Relaxed surfaces of GeMg2Se4 (I-4)

Miller indices refer to the conventional cell with roughly a = 5.6 Å, c = 11.1 Å. A slab's termination, or an adsorbate's site, needn't be the most stable one. Unless it was free, the lattice is the bulk crystal's, which may come from another functional.

A (112) slab (4 Ge, 8 Mg and 16 Se atoms), relaxed in r2SCAN+rVV10 with the first 10 atoms held:
28
Lattice="6.816 0 0 0 7.8918 0 0 0 27.3249" pbc="T T F"
Ge 2.247 0 11.387
Mg 5.655 1.973 11.387
Mg 2.247 3.946 11.387
Se 5.704 5.783 13.595
Se 2.375 0.2 13.73
Se 5.472 2.109 13.922
Se 2.218 3.746 13.952
Mg 6.779 0 14.604
Ge 6.779 3.946 14.604
Mg 3.371 5.919 14.604
Se 3.705 6.212 7.094
Se 3.12 2.684 7.158
Se 6.715 3.602 7.277
Ge 4.664 4.182 8.083
Mg 1.674 5.091 8.118
Mg 3.742 0.554 8.333
Se 1.176 1.816 10.319
Se 4.657 4.172 10.493
Se 1.007 6.036 10.498
Se 4.495 7.742 10.662
Se 3.084 1.788 16.804
Se 0.083 4.035 16.959
Se 6.727 7.462 17.057
Se 3.307 6.037 17.486
Ge 4.565 0.207 17.795
Mg 4.519 3.656 17.874
Mg 0.695 1.756 17.951
Se 5.348 1.65 19.588

A (110) slab (8 Ge, 16 Mg and 32 Se atoms), relaxed in r2SCAN+rVV10:
56
Lattice="7.8918 0 0 0 11.1155 0 0 0 30.1035" pbc="T T F"
Se 0.495 1.368 7.141
Ge 1.432 10.215 7.277
Se 3.852 6.229 7.689
Mg 6.31 0.478 8.379
Se 3.925 10.2 8.714
Mg 1.66 3.017 8.846
Se 4.011 4.104 8.801
Mg 5.499 7.729 8.917
Se 7.625 9.433 8.968
Se 7.522 4.478 9.104
Se 5.819 1.476 10.779
Ge 3.831 0.099 10.894
Se 1.811 7.07 10.879
Se 1.973 1.518 11.046
Mg 3.838 5.47 10.961
Ge 7.785 5.666 11.046
Mg 0.018 10.919 11.118
Se 5.875 7.057 11.35
Se 4.083 9.756 12.731
Se 0.22 4.223 12.933
Mg 5.999 2.875 13.011
Mg 1.992 8.284 13.073
Se 3.761 4.074 13.176
Se 7.682 9.585 13.263
Se 1.791 1.478 14.802
Mg 3.921 0.026 14.971
Ge 3.957 5.534 15.03
Se 5.792 7.023 14.954
Se 6.045 1.466 15.149
Mg 0.024 5.583 15.133
Ge 7.88 11.092 15.074
Se 2.155 7.036 15.301
Se 4.155 4.027 16.84
Se 0.185 9.631 16.927
Mg 1.954 2.726 17.031
Mg 5.838 8.432 17.092
Se 3.726 9.781 17.171
Se 7.755 4.199 17.373
Se 5.962 1.499 18.754
Mg 3.928 5.361 18.985
Ge 4.053 0.108 19.058
Se 1.973 7.076 19.057
Mg 0.107 11.027 19.143
Se 2.135 1.512 19.224
Ge 0.115 5.657 19.21
Se 6.018 7.034 19.325
Se 4.316 10.035 20.999
Se 4.212 3.875 21.135
Mg 6.339 2.171 21.187
Mg 2.286 8.575 21.258
Se 7.827 9.662 21.303
Se 0.021 4.642 21.389
Mg 5.527 6.036 21.724
Se 0.094 0.672 22.414
Ge 2.514 4.657 22.826
Se 3.45 6.926 22.963

A (112) slab (6 Ge, 12 Mg and 24 Se atoms), relaxed in r2SCAN+rVV10 with the first 14 atoms held:
42
Lattice="6.816 0 0 0 7.8918 0 0 0 33.7598" pbc="T T F"
Se 2.375 0.2 13.73
Se 5.472 2.109 13.922
Se 2.218 3.746 13.952
Mg 6.779 0 14.604
Ge 6.779 3.946 14.604
Mg 3.371 5.919 14.604
Se 3.419 1.837 16.812
Se 0.091 4.146 16.947
Se 3.188 6.055 17.139
Se 6.749 7.691 17.17
Ge 4.495 0 17.821
Mg 1.087 1.973 17.821
Mg 4.495 3.946 17.821
Se 1.135 5.783 20.03
Se 6.29 4.212 6.796
Se 2.758 3.073 7.247
Se 3.277 6.611 7.19
Ge 4.397 4.579 7.973
Mg 1.335 5.229 8.06
Mg 3.221 0.926 8.505
Se 1.175 1.741 10.353
Se 4.662 4.339 10.4
Se 0.933 5.949 10.602
Se 4.46 7.881 10.579
Mg 5.599 2.142 11.319
Mg 2.316 3.911 11.348
Ge 2.246 7.76 11.4
Se 5.704 5.794 13.588
Se 4.706 0.215 20.181
Se 0.946 2.165 20.37
Se 4.557 3.875 20.409
Mg 2.267 0.037 20.881
Ge 2.299 3.991 21.044
Mg 5.709 5.986 21.373
Se 5.479 1.831 23.277
Se 2.449 4.087 23.406
Se 2.251 7.536 23.376
Se 5.687 6.077 24.1
Ge 0.151 0.256 24.265
Mg 3.077 1.787 24.344
Mg 0.11 3.673 24.382
Se 0.977 1.657 26.052
